Relaxed crystal structures

Be6Al2O9 (P-31m), relaxed in HSE06:
{"group": "P-31m", "cell": {"a": 4.708, "c": 13.215}, "sites": [["Al", "1a", 0, 0, 0], ["Al", "2c", "1/3", "2/3", 0], ["Al", "1b", 0, 0, 0.5], ["O", "6k", 0.3329, 0, 0.0759], ["Be", "6k", 0.3323, 0, 0.1992], ["O", "6k", 0.6626, 0, 0.2391], ["Be", "6k", 0.6519, 0, 0.3628], ["O", "6k", 0.3133, 0, 0.4046]]}

Be15Al4O21 (P31m), relaxed in HSE06:
{"group": "P31m", "cell": {"a": 4.699, "c": 15.405}, "sites": [["Al", "3c", 0.333, 0, 0], ["O", "3c", 0.6668, 0, 0.0649], ["Be", "3c", 0.6666, 0, 0.1709], ["O", "3c", 0.3328, 0, 0.2052], ["Be", "3c", 0.3323, 0, 0.3116], ["O", "3c", 0.6627, 0, 0.3461], ["Be", "3c", 0.6519, 0, 0.4525], ["O", "3c", 0.3135, 0, 0.4881], ["Al", "1a", 0, 0, 0.5704], ["O", "3c", 0.6867, 0, 0.652], ["Be", "3c", 0.3488, 0, 0.6879], ["O", "3c", 0.3379, 0, 0.7942], ["Be", "1a", 0, 0, 0.8277], ["Be", "2b", "1/3", "2/3", 0.83], ["O", "1a", 0, 0, 0.9341], ["O", "2b", "1/3", "2/3", 0.935]]}

Be6Al2O9 (P31m), relaxed in HSE06:
{"group": "P31m", "cell": {"a": 4.703, "c": 13.235}, "sites": [["Al", "1a", 0, 0, 0.015], ["Al", "2b", "1/3", "2/3", 0.9901], ["O", "3c", 0.3446, 0, 0.0741], ["Be", "3c", 0.3384, 0, 0.1976], ["O", "3c", 0.6684, 0, 0.2373], ["Be", "3c", 0.6672, 0, 0.3613], ["O", "3c", 0.333, 0, 0.4014], ["Be", "3c", 0.3323, 0, 0.5254], ["O", "3c", 0.6627, 0, 0.5654], ["Be", "3c", 0.6519, 0, 0.6893], ["O", "3c", 0.3134, 0, 0.7306], ["Al", "1a", 0, 0, 0.8265], ["O", "3c", 0.6896, 0, 0.9211]]}

Be15Al4O21 (Cm), relaxed in HSE06:
{"group": "Cm", "cell": {"a": 4.697, "b": 8.136, "c": 15.485, "beta": 95.8}, "sites": [["Al", "2a", 0.0043, 0, 0.0129], ["Al", "4b", 0.9968, 0.3333, 0.9905], ["Al", "2a", 0.9502, 0, 0.8505], ["O", "2a", 0.367, 0, 0.0627], ["O", "4b", 0.8479, 0.1731, 0.0627], ["Be", "2a", 0.3954, 0, 0.1687], ["Be", "4b", 0.8867, 0.1696, 0.1687], ["O", "2a", 0.067, 0, 0.201], ["O", "4b", 0.0679, 0.3333, 0.2037], ["Be", "2a", 0.1029, 0, 0.3087], ["Be", "4b", 0.1033, 0.3333, 0.3099], ["O", "2a", 0.4471, 0, 0.3438], ["O", "4b", 0.4484, 0.3337, 0.3438], ["Be", "2a", 0.4829, 0, 0.4505], ["Be", "4b", 0.4837, 0.3335, 0.4505], ["O", "2a", 0.161, 0, 0.485], ["O", "4b", 0.1619, 0.3336, 0.4848], ["Be", "2a", 0.1961, 0, 0.5916], ["Be", "4b", 0.1977, 0.3339, 0.5915], ["O", "2a", 0.538, 0, 0.6258], ["O", "4b", 0.0438, 0.1687, 0.6258], ["Be", "2a", 0.5628, 0, 0.7324], ["Be", "4b", 0.0848, 0.174, 0.7324], ["O", "2a", 0.2362, 0, 0.7678], ["O", "4b", 0.7658, 0.1568, 0.7678], ["O", "2a", 0.6669, 0, 0.9314], ["O", "4b", 0.1322, 0.1551, 0.9314]]}

Be15Al4O21 (Cm), relaxed in PBE0:
{"group": "Cm", "cell": {"a": 4.698, "b": 8.137, "c": 15.486, "beta": 95.8}, "sites": [["Al", "2a", 0.0043, 0, 0.0129], ["Al", "4b", 0.9968, 0.3333, 0.9904], ["Al", "2a", 0.9502, 0, 0.8505], ["O", "2a", 0.367, 0, 0.0626], ["O", "4b", 0.8478, 0.1731, 0.0626], ["Be", "2a", 0.3954, 0, 0.1687], ["Be", "4b", 0.8866, 0.1696, 0.1687], ["O", "2a", 0.067, 0, 0.2009], ["O", "4b", 0.0679, 0.3333, 0.2037], ["Be", "2a", 0.1028, 0, 0.3086], ["Be", "4b", 0.1033, 0.3333, 0.3098], ["O", "2a", 0.4471, 0, 0.3438], ["O", "4b", 0.4483, 0.3337, 0.3438], ["Be", "2a", 0.4829, 0, 0.4505], ["Be", "4b", 0.4837, 0.3335, 0.4505], ["O", "2a", 0.161, 0, 0.4849], ["O", "4b", 0.1619, 0.3336, 0.4847], ["Be", "2a", 0.196, 0, 0.5916], ["Be", "4b", 0.1977, 0.3339, 0.5915], ["O", "2a", 0.538, 0, 0.6257], ["O", "4b", 0.0438, 0.1687, 0.6257], ["Be", "2a", 0.5627, 0, 0.7324], ["Be", "4b", 0.0848, 0.1741, 0.7324], ["O", "2a", 0.2362, 0, 0.7678], ["O", "4b", 0.7658, 0.1568, 0.7678], ["O", "2a", 0.6669, 0, 0.9313], ["O", "4b", 0.1322, 0.1551, 0.9313]]}

Be15Al4O21 (P31m), relaxed in HSE06:
{"group": "P31m", "cell": {"a": 4.793, "c": 15.866}, "sites": [["O", "1a", 0, 0, 0.985], ["O", "2b", "1/3", "2/3", -0.0047], ["Al", "2b", "1/3", "2/3", 0.1086], ["O", "3c", 0.3441, 0, 0.1512], ["Be", "3c", 0.3299, 0, 0.2533], ["O", "1a", 0, 0, 0.2869], ["O", "2b", "1/3", "2/3", 0.2863], ["Be", "1a", 0, 0, 0.3902], ["Be", "2b", "1/3", "2/3", 0.3887], ["O", "3c", 0.3377, 0, 0.4224], ["Be", "3c", 0.3184, 0, 0.5248], ["O", "1a", 0, 0, 0.5516], ["O", "2b", "1/3", "2/3", 0.5626], ["Al", "2b", "1/3", "2/3", 0.6756], ["O", "3c", 0.3443, 0, 0.7187], ["Be", "3c", 0.3293, 0, 0.8212], ["O", "3c", 0.6637, 0, 0.8548], ["Be", "3c", 0.6822, 0, 0.9577]]}
